Relaxed surfaces of ScTaRu2 (Fm-3m)

Miller indices refer to the conventional cell with roughly a = 6.3 Å. A slab's termination, or an adsorbate's site, needn't be the most stable one. Unless it was free, the lattice is the bulk crystal's, which may come from another functional.

A (110) slab with Sc2 beyond the crystal's formula (Ru12Sc8Ta6), relaxed in PBEsol:
26
Lattice="4.4455 0 0 0 6.2868 0 0 0 30.4591" pbc="T T F"
Sc 0 0 7.755
Sc 2.223 3.143 9.3
Ru 0 1.505 9.741
Ru 0 4.782 9.741
Ta 2.223 0 9.809
Ta 0 3.143 11.798
Ru 2.223 1.612 11.882
Ru 2.223 4.675 11.882
Sc 0 0 11.954
Ta 2.223 0 14.133
Ru 0 1.575 14.12
Sc 2.223 3.143 14.097
Ru 0 4.712 14.12
Ru 2.223 1.568 16.339
Ta 0 3.143 16.327
Ru 2.223 4.718 16.339
Sc 0 0 16.362
Sc 2.223 3.143 18.506
Ru 0 1.531 18.577
Ru 0 4.755 18.577
Ta 2.223 0 18.661
Ta 0 3.143 20.65
Ru 2.223 1.639 20.718
Ru 2.223 4.648 20.718
Sc 0 0 21.159
Sc 2.223 3.143 22.704

A (110) slab with Sc4 beyond the crystal's formula (Ru20Sc14Ta10), relaxed in PBEsol:
44
Lattice="4.4455 0 0 0 12.5737 0 0 0 30.4591" pbc="T T F"
Sc 0 12.545 7.859
Sc 2.223 3.125 9.644
Sc 2.223 9.396 9.686
Ru 0 1.476 9.854
Ru 0 11.045 9.874
Ta 2.223 12.544 9.897
Sc 0 6.285 11.511
Ru 2.223 1.586 11.931
Ta 0 3.187 11.861
Ru 2.223 4.638 11.887
Ru 2.223 7.926 11.924
Ta 0 9.371 11.921
Ru 2.223 10.955 11.963
Sc 0 12.556 12.024
Ru 0 4.758 14.046
Ta 2.223 6.292 13.977
Ru 0 1.577 14.14
Sc 2.223 3.163 14.088
Ru 0 7.824 14.083
Sc 2.223 9.4 14.187
Ru 0 10.972 14.181
Ta 2.223 12.552 14.184
Ru 2.223 1.566 16.319
Ta 0 3.165 16.275
Ru 2.223 4.745 16.278
Sc 0 6.317 16.272
Ru 2.223 7.893 16.376
Ru 2.223 10.959 16.413
Sc 0 12.554 16.371
Ta 0 9.425 16.482
Sc 2.223 3.161 18.436
Ru 0 1.558 18.528
Ru 0 4.762 18.496
Ta 2.223 6.346 18.538
Ru 0 7.791 18.535
Ru 0 11.079 18.572
Ta 2.223 12.53 18.598
Sc 2.223 9.432 18.949
Ru 2.223 1.668 20.606
Ta 0 3.173 20.562
Ru 2.223 4.672 20.586
Sc 0 0.018 20.815
Sc 0 6.321 20.773
Sc 2.223 3.172 22.6

A (110) slab with Ru4Sc4 beyond the crystal's formula (Ru12Sc8Ta4), relaxed in PBEsol:
24
Lattice="4.4455 0 0 0 6.2868 0 0 0 26.0137" pbc="T T F"
Sc 0 0 7.356
Sc 0 3.143 7.436
Ru 2.223 1.529 7.614
Ru 2.223 4.758 7.614
Ta 2.223 0 9.623
Ru 0 1.558 9.724
Sc 2.223 3.143 9.658
Ru 0 4.728 9.724
Sc 0 0 11.884
Ru 2.223 1.576 11.914
Ta 0 3.143 11.885
Ru 2.223 4.711 11.914
Ta 2.223 0 14.129
Ru 0 1.567 14.1
Sc 2.223 3.143 14.13
Ru 0 4.72 14.1
Ru 2.223 1.585 16.29
Ru 2.223 4.702 16.29
Sc 0 0 16.355
Ta 0 3.143 16.39
Ru 0 1.614 18.4
Ru 0 4.672 18.4
Sc 2.223 0 18.578
Sc 2.223 3.143 18.657

A (110) slab with Sc2 beyond the crystal's formula (Ru20Sc12Ta10), relaxed in PBEsol:
42
Lattice="4.4455 0 0 0 12.5737 0 0 0 26.0137" pbc="T T F"
Sc 0 0.013 7.48
Sc 0 6.242 7.509
Ta 0 9.407 7.649
Ru 2.223 7.874 7.689
Ru 2.223 10.954 7.672
Sc 2.223 3.147 9.306
Ta 2.223 0.025 9.653
Ru 0 1.492 9.692
Ru 0 4.788 9.718
Ta 2.223 6.253 9.701
Ru 0 7.836 9.732
Ru 0 11 9.707
Sc 2.223 9.419 9.754
Ru 2.223 1.618 11.845
Ta 0 3.151 11.765
Sc 0 0.018 11.877
Ru 2.223 4.675 11.869
Ru 2.223 7.837 11.944
Ta 0 9.408 11.949
Ru 2.223 11.006 11.918
Sc 0 6.258 11.963
Ta 2.223 0.022 14.065
Ru 0 1.594 14.07
Sc 2.223 3.173 14.051
Ru 0 4.755 14.145
Sc 2.223 9.412 14.137
Ru 0 10.997 14.096
Ta 2.223 6.279 14.249
Ru 0 7.812 14.169
Sc 0 0.011 16.26
Ru 2.223 1.594 16.282
Ta 0 3.177 16.313
Ru 2.223 4.642 16.295
Ru 2.223 7.939 16.321
Ru 2.223 11.004 16.307
Ta 0 9.405 16.361
Sc 0 6.283 16.708
Ru 0 1.556 18.324
Ru 0 11.05 18.342
Ta 2.223 0.023 18.365
Sc 2.223 3.188 18.505
Sc 2.223 9.417 18.534

A (110) slab with Sc2 beyond the crystal's formula (Ru20Sc12Ta10), relaxed in PBEsol:
42
Lattice="4.4455 0 0 0 12.5737 0 0 0 28.2364" pbc="T T F"
Sc 0 0 7.766
Sc 2.223 3.123 9.359
Sc 2.223 9.451 9.359
Ta 2.223 0 9.82
Ru 0 1.498 9.753
Ru 0 4.762 9.801
Ta 2.223 6.287 9.807
Ru 0 7.812 9.801
Ru 0 11.076 9.753
Ta 0 3.163 11.802
Ta 0 9.41 11.802
Ru 2.223 1.617 11.889
Ru 2.223 4.696 11.887
Sc 0 6.287 11.924
Ru 2.223 7.878 11.887
Ru 2.223 10.957 11.889
Sc 0 0 11.962
Ta 2.223 0 14.118
Ru 0 1.581 14.118
Sc 2.223 3.141 14.118
Ru 0 4.71 14.118
Ta 2.223 6.287 14.118
Ru 0 7.863 14.118
Sc 2.223 9.433 14.118
Ru 0 10.993 14.118
Sc 0 0 16.275
Ru 2.223 1.617 16.347
Ru 2.223 4.696 16.349
Sc 0 6.287 16.312
Ru 2.223 7.878 16.349
Ru 2.223 10.957 16.347
Ta 0 3.163 16.435
Ta 0 9.41 16.435
Ta 2.223 0 18.416
Ru 0 4.762 18.436
Ta 2.223 6.287 18.43
Ru 0 7.812 18.436
Ru 0 1.498 18.484
Ru 0 11.076 18.484
Sc 2.223 3.123 18.878
Sc 2.223 9.451 18.878
Sc 0 0 20.471

A (110) slab with Ru4Sc4 beyond the crystal's formula (Ru20Sc12Ta8), relaxed in PBEsol:
40
Lattice="7.6998 0 0 2.5666 7.2594 0 0 0 23.7909" pbc="T T F"
Sc 5.152 3.643 7.265
Sc 10.248 7.246 7.265
Sc 2.567 1.815 7.43
Ru 5.187 0.822 7.594
Ru 7.646 2.807 7.594
Ru 2.504 4.616 7.594
Ta 7.7 5.445 7.614
Ru 5.196 6.273 7.594
Ta 6.416 1.815 9.605
Ta 3.85 5.445 9.605
Sc 3.826 0.034 9.685
Ru 1.248 0.882 9.695
Ru 3.885 2.747 9.695
Sc 1.307 3.596 9.685
Ru 6.416 4.537 9.707
Ru 8.984 6.352 9.707
Sc 0.009 0.006 11.895
Ru 5.133 0.904 11.895
Ta 2.567 1.815 11.895
Ru 7.7 2.726 11.895
Sc 5.124 3.623 11.895
Ru 2.563 4.538 11.895
Ta 7.7 5.445 11.895
Ru 5.137 6.351 11.895
Sc 3.826 0.034 14.106
Ru 1.248 0.882 14.096
Ru 3.885 2.747 14.096
Sc 1.307 3.596 14.106
Ru 6.416 4.537 14.084
Ru 8.984 6.352 14.084
Ta 6.416 1.815 14.186
Ta 3.85 5.445 14.186
Ru 5.187 0.822 16.197
Ru 7.646 2.807 16.197
Ru 2.504 4.616 16.197
Ta 7.7 5.445 16.176
Ru 5.196 6.273 16.197
Sc 2.567 1.815 16.361
Sc 5.152 3.643 16.526
Sc 10.248 7.246 16.526
